Relaxed surfaces of FePd2Be15 (P3m1)

Miller indices refer to the conventional cell with roughly a = 4.2 Å, c = 10.2 Å. A slab's termination, or an adsorbate's site, needn't be the most stable one. Unless it was free, the lattice is the bulk crystal's, which may come from another functional.

A (0001) slab (30 Be, 2 Fe and 4 Pd atoms), relaxed in PBEsol with the first 19 atoms held:
36
Lattice="4.1648 0 0 -2.0824 3.6068 0 0 0 33.4641" pbc="T T F"
Pd 0 2.405 11.499
Be 1.027 0.593 12.862
Be 3.138 0.593 12.862
Be 2.082 2.421 12.862
Be 0 2.405 14.118
Be 2.082 1.202 14.501
Fe 0 0 14.915
Be -1.033 1.808 16.116
Be 1.033 1.808 16.116
Be 0 3.597 16.116
Be 0 0 17.348
Be 0 2.405 17.849
Pd 2.082 1.202 18.311
Be 0 1.199 19.574
Be -1.044 3.007 19.574
Be 1.044 3.007 19.574
Be 2.082 1.202 20.901
Be 0 0 21.304
Pd 0 2.405 21.707
Be 0 0 7.534
Be 0 2.405 7.541
Pd 2.082 1.202 8.115
Be 0 1.203 9.375
Be -1.041 3.005 9.375
Be 1.041 3.005 9.375
Be 2.082 1.202 10.721
Be 0 0 11.11
Be 1.027 0.593 23.052
Be 3.138 0.593 23.052
Be 2.082 2.421 23.052
Be 0 2.405 24.253
Be 2.082 1.202 24.645
Fe 0 0 25.24
Be -1.017 1.817 26.162
Be 1.017 1.817 26.162
Be 0 3.579 26.162

A (0001) slab (30 Be, 2 Fe and 4 Pd atoms), relaxed in PBEsol with the first 18 atoms held:
36
Lattice="4.1648 0 0 -2.0824 3.6068 0 0 0 33.3686" pbc="T T F"
Be -1.033 1.808 12.563
Be 1.033 1.808 12.563
Be 0 3.597 12.563
Be 0 0 13.795
Be 0 2.405 14.296
Pd 2.082 1.202 14.758
Be 0 1.199 16.021
Be -1.044 3.007 16.021
Be 1.044 3.007 16.021
Be 2.082 1.202 17.348
Be 0 0 17.751
Pd 0 2.405 18.154
Be 1.027 0.593 19.517
Be 3.138 0.593 19.517
Be 2.082 2.421 19.517
Be 0 2.405 20.773
Be 2.082 1.202 21.156
Fe 0 0 21.57
Be 0 0 7.491
Be 2.082 1.202 7.521
Pd 0 2.405 7.945
Be 1.028 0.593 9.318
Be 3.137 0.593 9.318
Be 2.082 2.42 9.318
Be 0 2.405 10.614
Be 2.082 1.202 10.951
Fe 0 0 11.316
Be -1.034 1.807 22.764
Be 1.034 1.807 22.764
Be 0 3.599 22.764
Be 0 0 23.946
Be 0 2.405 24.51
Pd 2.082 1.202 24.979
Be 0 1.164 26.153
Be -1.075 3.025 26.153
Be 1.075 3.025 26.153

A (10-10) slab (45 Be, 3 Fe and 6 Pd atoms, net moment 1.8 μB), relaxed in PBEsol with the first 22 atoms held:
54
Lattice="4.1648 0 0 0 10.2078 0 0 0 25.1034" pbc="T T F"
Pd 2.082 3.403 10.747
Be 0 4.666 10.75
Be 2.082 5.993 10.747
Be 2.082 9.801 10.747
Be 1.027 8.162 11.356
Be 3.138 8.162 11.356
Fe 0 0.008 11.949
Be 0 2.44 11.949
Be 0 6.396 11.949
Be 2.082 1.209 11.959
Be 1.039 4.666 12.549
Be 3.126 4.666 12.549
Be 0 8.162 13.135
Be 2.082 2.942 13.151
Pd 2.082 6.799 13.151
Be 2.082 9.418 13.151
Be 1.049 1.209 13.748
Be 3.115 1.209 13.748
Pd 0 3.403 14.354
Be 2.082 4.666 14.357
Be 0 5.993 14.354
Be 0 9.801 14.354
Be 0 9.908 7.358
Be 1.034 8.248 7.842
Be 3.131 8.248 7.842
Fe 2.082 0.053 8.329
Be 0 1.413 8.272
Be 2.082 6.365 8.411
Be 2.082 2.411 8.602
Be 1.067 4.601 8.87
Be 3.097 4.601 8.87
Pd 0 6.764 9.476
Be 2.082 8.127 9.547
Be 0 2.962 9.58
Be 0 9.413 9.642
Be 1.024 1.222 10.15
Be 3.141 1.222 10.15
Be 1.057 8.175 14.974
Be 3.108 8.175 14.974
Be 2.082 2.4 15.48
Be 2.082 6.418 15.546
Be 0 1.211 15.555
Fe 2.082 10.191 15.625
Be 1.042 4.663 16.165
Be 3.123 4.663 16.165
Be 0 9.414 16.449
Pd 0 6.841 16.742
Be 0 2.929 16.894
Be 2.082 8.267 16.857
Be 1.097 1.169 17.231
Be 3.068 1.169 17.231
Be 2.082 5.97 17.652
Pd 2.082 3.427 17.832
Be 0 4.879 17.99

A (01-11) slab (60 Be, 4 Fe and 8 Pd atoms, net moment 1.3 μB), relaxed in PBEsol with the first 29 atoms held:
72
Lattice="4.1648 0 0 -2.0824 10.8263 0 0 0 27.892" pbc="T T F"
Fe 2.082 1.209 11.536
Be 0 4.376 11.692
Be -1.027 9.901 11.661
Be 1.027 9.901 11.661
Be 2.082 7.653 11.809
Be 0 6.403 12.254
Pd 2.082 5.211 12.672
Be 1.033 2.94 12.832
Be 3.132 2.94 12.832
Be 0 8.434 12.809
Be 0 0.858 12.935
Be 0 10.494 13.339
Pd 2.082 9.214 13.808
Be 2.082 1.619 13.942
Be -1.039 7.002 13.95
Be 1.039 7.002 13.95
Be 0 4.704 14.127
Be 2.082 3.546 14.546
Fe 0 2.41 14.937
Be 1.027 0.277 15.062
Be 3.138 0.277 15.062
Be 2.082 5.577 15.093
Be 0 8.855 15.21
Be 2.082 7.605 15.655
Pd 0 6.413 16.073
Be 1.049 4.142 16.233
Be 3.115 4.142 16.233
Be 2.082 9.636 16.209
Be 2.082 2.059 16.336
Be 0 10.069 7.352
Be 0 2.137 7.746
Be 2.082 1.138 7.783
Be -1.039 8.568 8.235
Be 1.039 8.568 8.235
Fe 2.082 10.767 8.159
Be 2.082 3.216 8.351
Be 2.082 5.249 8.748
Be 0 6.457 8.69
Pd 0 4.046 9.176
Be 2.082 7.208 9.44
Be 1.056 1.742 9.499
Be 3.109 1.742 9.499
Be 0 10.478 9.631
Be 2.082 9.258 9.928
Be -1.047 5.781 10.543
Be 1.047 5.781 10.543
Pd 0 8.031 10.454
Be 0 0.406 10.578
Be 2.082 3.508 10.772
Be 0 2.352 11.166
Be 0 0.854 16.727
Pd 0 10.449 17.241
Be 0 2.795 17.26
Be -1.042 8.206 17.369
Be 1.042 8.206 17.369
Be 2.082 5.911 17.48
Be 0 4.739 17.917
Fe 2.082 3.634 18.373
Be 1.053 1.494 18.451
Be 3.112 1.494 18.451
Be 0 6.794 18.587
Be 2.082 10.035 18.551
Be 0 8.872 19.063
Be 0 3.176 19.358
Be 1.099 5.28 19.499
Be 3.066 5.28 19.499
Pd 2.082 7.613 19.459
Be 2.082 0.111 19.727
Be 2.082 2.359 20.072
Pd 0 0.832 20.457
Be -1.089 9.479 20.689
Be 1.089 9.479 20.689
